Relaxed structures from a DFT study of N2 adsorbed on Rh(111) precovered with 7.9 NH per nm²

They can include metastable forms and reference structures, such as a clean host or a free molecule. Learned potentials proposed many of the starting structures, and made any amorphous part.

A slab (H8N10Rh64), relaxed in rev-vdW-DF2 with the first 32 atoms held:
82
Lattice="10.7803 0 0 -5.3901 9.336 0 0 0 25" pbc="T T F"
Rh 0 1.556 6
Rh 2.695 1.556 6
Rh 5.39 1.556 6
Rh 8.085 1.556 6
Rh -1.347 3.89 6
Rh 1.347 3.89 6
Rh 4.043 3.89 6
Rh 6.738 3.89 6
Rh -2.695 6.224 6
Rh 0 6.224 6
Rh 2.695 6.224 6
Rh 5.39 6.224 6
Rh -4.043 8.558 6
Rh -1.348 8.558 6
Rh 1.348 8.558 6
Rh 4.043 8.558 6
Rh 1.347 0.778 8.2
Rh 4.043 0.778 8.2
Rh 6.738 0.778 8.2
Rh 9.433 0.778 8.2
Rh 0 3.112 8.2
Rh 2.695 3.112 8.2
Rh 5.39 3.112 8.2
Rh 8.085 3.112 8.2
Rh -1.347 5.446 8.2
Rh 1.347 5.446 8.2
Rh 4.043 5.446 8.2
Rh 6.738 5.446 8.2
Rh -2.695 7.78 8.2
Rh 0 7.78 8.2
Rh 2.695 7.78 8.2
Rh 5.39 7.78 8.2
Rh 2.701 0.002 10.367
Rh 5.385 0 10.365
Rh 8.091 0.001 10.366
Rh 10.776 0.001 10.363
Rh 1.35 2.333 10.411
Rh 4.043 2.325 10.362
Rh 6.739 2.331 10.41
Rh 9.432 2.326 10.361
Rh -2.689 4.67 10.365
Rh -0.004 4.669 10.364
Rh 2.701 4.67 10.366
Rh 5.386 4.669 10.363
Rh -4.041 7 10.415
Rh -1.348 6.993 10.363
Rh 1.35 7 10.412
Rh 4.044 6.993 10.363
Rh -1.347 3.846 12.538
Rh 4.044 3.847 12.538
Rh 1.344 3.964 12.544
Rh 6.734 3.963 12.538
Rh -1.348 8.513 12.542
Rh 4.043 8.514 12.539
Rh -4.047 8.633 12.547
Rh 1.344 8.632 12.544
Rh -0.008 1.571 12.731
Rh 5.384 1.569 12.74
Rh -0.005 6.237 12.737
Rh 2.7 1.567 12.751
Rh 8.088 1.566 12.751
Rh -2.692 6.232 12.756
Rh 2.699 6.235 12.753
Rh 5.385 6.238 12.752
N 1.337 0.719 13.915
N 6.731 0.709 13.919
N -1.345 2.449 13.915
N 4.044 2.451 13.918
N 1.341 5.378 13.919
N 6.734 5.363 13.92
N -1.342 7.115 13.918
N 4.039 7.123 13.921
H 6.723 0.65 14.945
H 1.308 0.676 14.94
H -1.334 2.515 14.941
H 4.051 2.52 14.943
H 1.329 5.32 14.944
H 6.734 5.275 14.942
H -1.329 7.174 14.944
H 4.041 7.205 14.946
N -4.319 7.974 16.41
N -3.446 7.324 16.579

A slab (H8N10Rh64), relaxed in rev-vdW-DF2 with the first 32 atoms held:
82
Lattice="10.7803 0 0 -5.3901 9.336 0 0 0 25" pbc="T T F"
Rh 0 1.556 6
Rh 2.695 1.556 6
Rh 5.39 1.556 6
Rh 8.085 1.556 6
Rh -1.347 3.89 6
Rh 1.347 3.89 6
Rh 4.043 3.89 6
Rh 6.738 3.89 6
Rh -2.695 6.224 6
Rh 0 6.224 6
Rh 2.695 6.224 6
Rh 5.39 6.224 6
Rh -4.043 8.558 6
Rh -1.348 8.558 6
Rh 1.348 8.558 6
Rh 4.043 8.558 6
Rh 1.347 0.778 8.2
Rh 4.043 0.778 8.2
Rh 6.738 0.778 8.2
Rh 9.433 0.778 8.2
Rh 0 3.112 8.2
Rh 2.695 3.112 8.2
Rh 5.39 3.112 8.2
Rh 8.085 3.112 8.2
Rh -1.347 5.446 8.2
Rh 1.347 5.446 8.2
Rh 4.043 5.446 8.2
Rh 6.738 5.446 8.2
Rh -2.695 7.78 8.2
Rh 0 7.78 8.2
Rh 2.695 7.78 8.2
Rh 5.39 7.78 8.2
Rh -1.346 2.332 10.349
Rh 8.091 0.005 10.365
Rh 10.775 0.004 10.363
Rh 1.359 2.339 10.4
Rh 4.045 2.332 10.424
Rh 6.734 2.338 10.398
Rh -2.69 4.671 10.366
Rh -0.004 4.67 10.366
Rh 2.7 4.669 10.369
Rh 5.386 4.668 10.366
Rh -4.035 7.005 10.405
Rh -1.344 7.003 10.383
Rh 1.344 7.003 10.401
Rh 4.042 6.992 10.355
Rh -2.696 9.33 10.354
Rh 0.001 9.331 10.352
Rh -1.348 3.874 12.532
Rh 4.044 8.524 12.534
Rh 1.362 3.942 12.554
Rh 6.712 3.94 12.557
Rh -4.068 8.61 12.561
Rh 1.368 8.606 12.563
Rh -0.034 1.593 12.693
Rh 2.642 1.592 12.716
Rh 5.447 1.593 12.712
Rh 8.117 1.588 12.701
Rh 4.039 3.849 12.714
Rh -2.696 6.225 12.708
Rh -0.005 6.23 12.701
Rh 2.693 6.249 12.715
Rh 5.387 6.248 12.701
Rh -1.346 8.542 12.684
N 1.272 0.733 13.881
N 6.809 0.727 13.883
N 4.046 0.804 13.857
N -1.349 2.468 13.899
N 1.346 5.391 13.897
N 6.727 5.393 13.894
N -1.353 7.013 13.924
N 4.044 7.105 13.891
N 4.035 3.904 14.617
H 1.286 0.703 14.908
H 6.786 0.697 14.91
H 4.048 0.801 14.886
H -1.344 2.511 14.926
H 1.358 5.351 14.924
H 6.701 5.361 14.922
H 4.054 7.142 14.919
H -1.348 7.028 14.953
N 4.038 3.916 15.743

A slab (H8N10Rh64), relaxed in rev-vdW-DF2 with the first 32 atoms held:
82
Lattice="10.7803 0 0 -5.3901 9.336 0 0 0 25" pbc="T T F"
Rh 0 1.556 6
Rh 2.695 1.556 6
Rh 5.39 1.556 6
Rh 8.085 1.556 6
Rh -1.347 3.89 6
Rh 1.347 3.89 6
Rh 4.043 3.89 6
Rh 6.738 3.89 6
Rh -2.695 6.224 6
Rh 0 6.224 6
Rh 2.695 6.224 6
Rh 5.39 6.224 6
Rh -4.043 8.558 6
Rh -1.348 8.558 6
Rh 1.348 8.558 6
Rh 4.043 8.558 6
Rh 1.347 0.778 8.2
Rh 4.043 0.778 8.2
Rh 6.738 0.778 8.2
Rh 9.433 0.778 8.2
Rh 0 3.112 8.2
Rh 2.695 3.112 8.2
Rh 5.39 3.112 8.2
Rh 8.085 3.112 8.2
Rh -1.347 5.446 8.2
Rh 1.347 5.446 8.2
Rh 4.043 5.446 8.2
Rh 6.738 5.446 8.2
Rh -2.695 7.78 8.2
Rh 0 7.78 8.2
Rh 2.695 7.78 8.2
Rh 5.39 7.78 8.2
Rh 2.699 0 10.37
Rh 5.388 0.001 10.373
Rh 8.086 -0.001 10.369
Rh 10.777 0.001 10.371
Rh -1.343 2.336 10.375
Rh 1.346 2.337 10.388
Rh 4.04 2.336 10.375
Rh 6.736 2.335 10.374
Rh -0.001 4.668 10.383
Rh 2.692 4.668 10.388
Rh 5.392 4.665 10.37
Rh 8.084 4.668 10.372
Rh -4.043 7.002 10.372
Rh -1.348 7.003 10.372
Rh 1.348 6.997 10.375
Rh 4.04 7.005 10.371
Rh 6.733 3.893 12.493
Rh -1.353 8.561 12.493
Rh 4.037 8.561 12.495
Rh -0.028 1.55 12.673
Rh 2.709 1.546 12.67
Rh 5.375 1.565 12.692
Rh 8.087 1.562 12.679
Rh -1.372 3.884 12.669
Rh 1.345 3.891 12.7
Rh 4.058 3.883 12.67
Rh -2.721 6.239 12.688
Rh -0.007 6.247 12.669
Rh 5.399 6.236 12.676
Rh 2.687 6.251 12.673
Rh -4.048 8.544 12.676
Rh 1.343 8.554 12.679
N 1.343 0.772 13.884
N 6.737 0.778 13.9
N 4.03 2.341 13.908
N 9.419 2.341 13.905
N -1.358 5.452 13.887
N 4.045 5.452 13.884
N 1.334 7.011 13.905
N 6.72 7.012 13.919
N 1.338 3.896 14.588
H 1.344 0.778 14.913
H 6.743 0.775 14.928
H 4.018 2.349 14.937
H 9.421 2.346 14.934
H -1.348 5.446 14.915
H 4.041 5.45 14.913
H 1.33 7.006 14.934
H 6.71 7.018 14.948
N 1.339 3.894 15.717

A slab (H8N10Rh64), relaxed in rev-vdW-DF2 with the first 32 atoms held:
82
Lattice="10.7803 0 0 -5.3901 9.336 0 0 0 25" pbc="T T F"
Rh 0 1.556 6
Rh 2.695 1.556 6
Rh 5.39 1.556 6
Rh 8.085 1.556 6
Rh -1.347 3.89 6
Rh 1.347 3.89 6
Rh 4.043 3.89 6
Rh 6.738 3.89 6
Rh -2.695 6.224 6
Rh 0 6.224 6
Rh 2.695 6.224 6
Rh 5.39 6.224 6
Rh -4.043 8.558 6
Rh -1.348 8.558 6
Rh 1.348 8.558 6
Rh 4.043 8.558 6
Rh 1.347 0.778 8.2
Rh 4.043 0.778 8.2
Rh 6.738 0.778 8.2
Rh 9.433 0.778 8.2
Rh 0 3.112 8.2
Rh 2.695 3.112 8.2
Rh 5.39 3.112 8.2
Rh 8.085 3.112 8.2
Rh -1.347 5.446 8.2
Rh 1.347 5.446 8.2
Rh 4.043 5.446 8.2
Rh 6.738 5.446 8.2
Rh -2.695 7.78 8.2
Rh 0 7.78 8.2
Rh 2.695 7.78 8.2
Rh 5.39 7.78 8.2
Rh 2.696 4.665 10.347
Rh 8.082 4.666 10.348
Rh 0 0.002 10.392
Rh -1.338 2.348 10.408
Rh 1.344 2.348 10.413
Rh 4.032 2.326 10.359
Rh 6.752 2.328 10.361
Rh 0 4.667 10.377
Rh 5.391 4.662 10.395
Rh -4.035 7.002 10.356
Rh -1.344 7 10.385
Rh 1.347 7.001 10.389
Rh 4.038 7 10.354
Rh -2.7 9.328 10.361
Rh 0.002 9.328 10.397
Rh 2.698 9.331 10.358
Rh 2.679 1.514 12.538
Rh 8.107 1.515 12.542
Rh 5.388 1.583 12.545
Rh 2.72 6.187 12.543
Rh 5.386 6.267 12.537
Rh -2.718 6.187 12.55
Rh 0.003 1.6 12.731
Rh -1.396 3.872 12.687
Rh 1.385 3.874 12.692
Rh 4.066 3.862 12.694
Rh 6.707 3.862 12.705
Rh -0.003 6.248 12.685
Rh -4.032 8.531 12.73
Rh 4.035 8.535 12.709
Rh -1.357 8.575 12.71
Rh 1.352 8.575 12.712
N -0.009 4.646 13.849
N 2.692 0.092 13.9
N 8.09 0.083 13.894
N 5.382 3.008 13.904
N 2.756 4.735 13.863
N 8.02 4.734 13.867
N 5.384 7.694 13.902
N -0.002 7.793 13.921
N -0.006 1.56 14.629
H 2.69 0.144 14.927
H 8.107 0.128 14.921
H 5.374 2.987 14.931
H -0.015 4.637 14.878
H -2.718 4.768 14.894
H 2.719 4.77 14.89
H 5.37 7.651 14.928
H -0.005 7.791 14.949
N -0.01 1.55 15.756
